Relaxed structures from a DFT study of these cases:
- Si on Ga's site with added H near the interface of amorphous Al2O3 on amorphous InGa3Zn2O8
- Si on Ga's site near the interface of amorphous Al2O3 on amorphous InGa3Zn2O8

They can include metastable forms and reference structures, such as a clean host or a free molecule. Learned potentials proposed many of the starting structures, and made any amorphous part.

A periodic cell (Al52Ga30In10O158Zn20), relaxed in r2SCAN:
270
Lattice="11 0 0 0 11 0 0 0 25.3497" pbc="T T T"
Ga 8.395 3.822 0.163
O 7.83 9.347 0.276
O 0.335 9.869 0.275
In 2.568 3.877 0.435
Zn 7.344 0.287 0.61
Zn 3.654 0.616 0.71
O 5.649 7.145 0.776
Ga 9.605 9.084 0.896
Ga 5.585 5.213 1.07
O 8.962 5.396 1.078
Ga 3.493 7.307 1.078
O 5.825 3.193 1.243
O 3.721 5.429 1.2
In 10.986 6.159 1.193
O 1.545 7.677 1.219
O 9.099 2.717 1.485
Zn 0.036 2.838 1.608
O 0.451 0.956 1.73
O 3.061 2.256 1.702
O 3.376 10.01 1.756
Zn 1.509 9.637 1.886
O 9.039 10.497 2.128
O 6.301 0.386 2.264
O 0.791 4.46 2.294
O 9.879 7.762 2.284
Zn 8.289 6.341 2.638
Ga 6.058 2.142 2.695
O 6.014 5.499 2.945
O 3.974 7.726 2.911
Ga 10.359 0.334 3.087
Zn 8.875 3.511 3.151
O 7.334 7.877 3.253
In 7.349 9.927 3.378
Ga 2.873 1.995 3.489
Ga 3.916 9.752 3.497
Ga 5.663 7.281 3.618
O 0.444 9.8 3.586
O 0.971 6.74 3.92
Ga 10.706 8.059 3.918
O 7.34 2.542 3.971
O 4.68 2.6 3.958
Ga 1.214 4.831 4.045
O 3.008 0.31 4.141
Zn 4.769 4.64 4.089
O 8.939 5.141 4.081
O 9.981 1.775 4.213
O 5.518 9.512 4.371
O 1.699 2.903 4.545
Zn 2.795 7.113 4.506
O 3.034 5.174 4.686
O 8.605 10.612 4.922
Zn 1.706 10.308 5.095
Ga 8.27 1.434 5.182
O 3.072 8.881 5.175
O 5.229 7.058 5.473
O 9.996 7.989 5.592
Ga 5.459 2.445 5.679
Zn 10.85 2.74 5.703
O 0.394 4.678 5.759
O 5.992 4.261 5.869
In 8.04 4.735 5.864
O 6.619 1.107 6.109
Ga 4.811 8.81 6.113
O 8.815 2.765 6.455
In 2.36 3.973 6.514
Zn 10.651 6.314 6.563
In 8.928 9.428 6.629
O 0.575 10.417 6.59
O 3.969 2.531 6.758
Zn 5.024 5.734 6.929
O 4.598 10.451 7.019
O 6.917 9.022 7.153
O 8.936 5.796 7.339
O 0.978 2.476 7.359
O 1.187 7.174 7.397
Ga 6.376 10.836 7.587
Zn 1.589 0.649 7.659
O 3.359 5.236 7.73
Ga 0.774 8.891 7.653
O 8.48 0.133 7.999
O 4.298 8.09 8.073
In 8.038 2.273 8.41
O 10.057 9.011 8.448
Ga 4.367 2.056 8.473
Zn 2.76 6.872 8.541
O 5.936 5.944 8.642
O 6.083 1.42 8.669
Ga 3.874 9.867 8.702
O 2.004 9.542 8.831
O 3.151 0.766 8.885
In 6.344 7.963 8.986
Ga 0.328 2.735 9.118
Zn 8.868 5.314 9.208
O 9.666 3.377 9.278
O 0.141 0.856 9.471
O 5.69 9.966 9.49
Ga 9.518 10.89 9.639
O 7.328 3.835 9.742
O 4.374 3.294 9.822
O 1.546 3.9 9.794
Ga 5.694 4.643 9.914
O 8.099 7.214 9.909
Ga 9.794 7.958 9.99
O 10.58 6.332 10.117
Zn 1.773 10.996 10.255
O 8.232 1.071 10.424
Zn 6.296 0.493 10.596
O 2.665 7.081 10.686
Ga 2.876 3.176 10.897
O 9.921 9.56 10.954
In 1.139 5.495 11.192
O 3.07 9.875 11.211
In 8.759 2.953 11.349
O 2.176 1.572 11.452
O 5.194 5.399 11.491
Ga 4.428 7.027 11.622
Zn 7.776 6.663 11.832
O 6.048 7.917 11.787
O 5.171 1.238 11.992
O 10.735 3.107 11.995
Ga 2.206 8.537 12.053
O 2.728 4.407 12.213
O 8.287 4.872 12.21
Zn 3.557 0.315 12.471
Ga 0.792 1.46 12.762
O 8.468 8.193 12.94
Ga 9.889 9.506 12.911
O 10.177 0.529 12.986
O 0.594 8.334 12.953
O 3.504 7.665 13.076
Zn 4.307 4.621 13.24
O 0.364 5.579 13.164
O 7.923 2.337 13.251
Ga 6.112 1.99 13.372
Ga 6.701 8.622 13.442
O 1.888 10.981 13.46
Al 10.898 3.932 13.578
O 5.952 3.813 13.714
O 6.545 10.389 13.735
Al 7.808 4.181 13.783
O 1.069 2.704 14.08
Al 0.614 6.981 14.182
O 9.477 3.961 14.625
O 9.717 9.899 14.738
Ga 9.595 0.761 14.827
O 7.517 5.68 14.768
O 4.242 5.756 14.927
Al 3.727 7.547 14.889
O 5.84 7.716 14.946
O 5.475 1.504 15.092
O 2.059 6.737 15.115
O 3.411 9.369 15.094
Al 2.023 10.482 15.132
Al 6.44 0.029 15.337
O 10.376 7.2 15.37
O 3.19 3.449 15.515
Al 5.899 5.835 15.575
Al 8.789 6.49 15.749
Al 1.513 2.538 15.825
Al 2.542 5.112 15.791
O 8.036 0.519 15.903
O 2.323 0.954 16.03
O 10.555 1.852 16.045
Al 4.735 2.822 16.118
O 0.81 4.269 16.131
Al 10.079 8.869 16.129
O 0.808 9.591 16.096
O 8.359 8.177 16.192
Al 9.878 3.587 16.41
O 5.827 4.196 16.467
O 5.803 9.852 16.464
Al 6.677 8.269 16.695
Al 4.138 9.425 16.712
O 9.013 5.194 16.949
O 4.062 7.683 16.898
O 8.138 2.909 17.015
O 6.681 6.438 17.15
Al 7.34 4.442 17.366
Al 8.05 1.259 17.522
O 2.691 5.35 17.542
O 4.407 2.003 17.633
O 3.035 10.241 17.698
O 1.638 2.537 17.805
Al 1.306 9.636 17.811
Al 2.796 1.073 17.908
Al 2.975 6.984 18.123
O 10.289 9.096 18.108
O 10.386 3.474 18.238
Al 1.25 4.363 18.177
O 6.614 0.629 18.327
O 1.524 7.969 18.278
O 6.918 8.587 18.442
O 9.445 0.804 18.507
Al 0.022 1.807 18.523
O 0.988 0.197 18.605
O 0.201 5.757 18.564
Al 9.549 5.076 18.946
Al 7.331 6.879 18.911
Al 10.853 7.441 18.976
O 7.568 4.833 19.079
O 9.079 6.893 19.097
Al 5.235 1.601 19.188
Al 6.479 10.095 19.391
Al 9.56 10.237 19.355
O 3.521 0.981 19.666
O 3.596 6.814 19.747
O 4.838 9.374 19.685
O 1.986 4.266 19.988
O 6.068 2.945 20.118
O 6.082 6.494 20.122
O 8.062 10.059 20.239
O 0.563 1.889 20.26
Al 1.077 0.154 20.492
Al 6.249 4.74 20.518
O 5.83 0.495 20.626
O 2.223 9.762 20.602
O 9.87 4.716 20.671
O 0.278 7.506 20.695
Al 5.011 7.856 20.669
Al 3.895 10.518 20.672
Al 3.042 5.494 20.76
O 10.542 10.305 20.789
Al 1.437 3.057 21.173
O 4.468 4.616 21.379
Al 6.665 1.857 21.464
Al 0.156 5.815 21.528
Al 1.841 8.146 21.532
O 6.329 8.61 21.686
O 1.917 6.246 21.891
O 3.687 8.181 21.909
Al 7.721 9.561 21.91
O 8.349 2.329 21.954
O 7.285 4.87 22.04
Al 8.97 4.197 22.126
O 2.789 2.445 22.224
O 1.114 0.383 22.301
O 0.559 3.996 22.352
O 4.037 10.941 22.491
Al 4.223 3.397 22.649
Al 10.739 10.149 22.604
O 9.209 9.031 22.736
O 5.716 2.459 22.843
O 9.902 6.004 22.788
O 7.231 0.071 22.893
Al 2.594 0.829 23.041
O 0.941 8.806 23.05
Al 8.561 1.354 23.454
Al 6.668 5.738 23.468
O 5.103 6.375 23.467
Al 9.344 7.443 23.549
Al 4.298 7.886 23.506
Al 5.495 10.771 23.522
O 10.053 0.452 23.89
O 9.382 3.7 23.895
Al 0.149 3.943 24.025
O 7.678 7.084 24.064
O 5.451 9.126 24.194
O 4.116 3.444 24.422
O 2.234 0.52 24.709
O 2.995 7.977 24.689
O 7.597 1.938 24.843
Al 5.787 2.622 24.764
O 6.704 4.536 24.833
Al 1.179 8.358 24.789
O 5.277 0.827 24.948
O 0.651 2.565 25.028
O 1.011 5.136 24.983
O 10.364 7.692 24.987
Al 6.649 8.151 25.076
Al 0.506 0.716 25.204
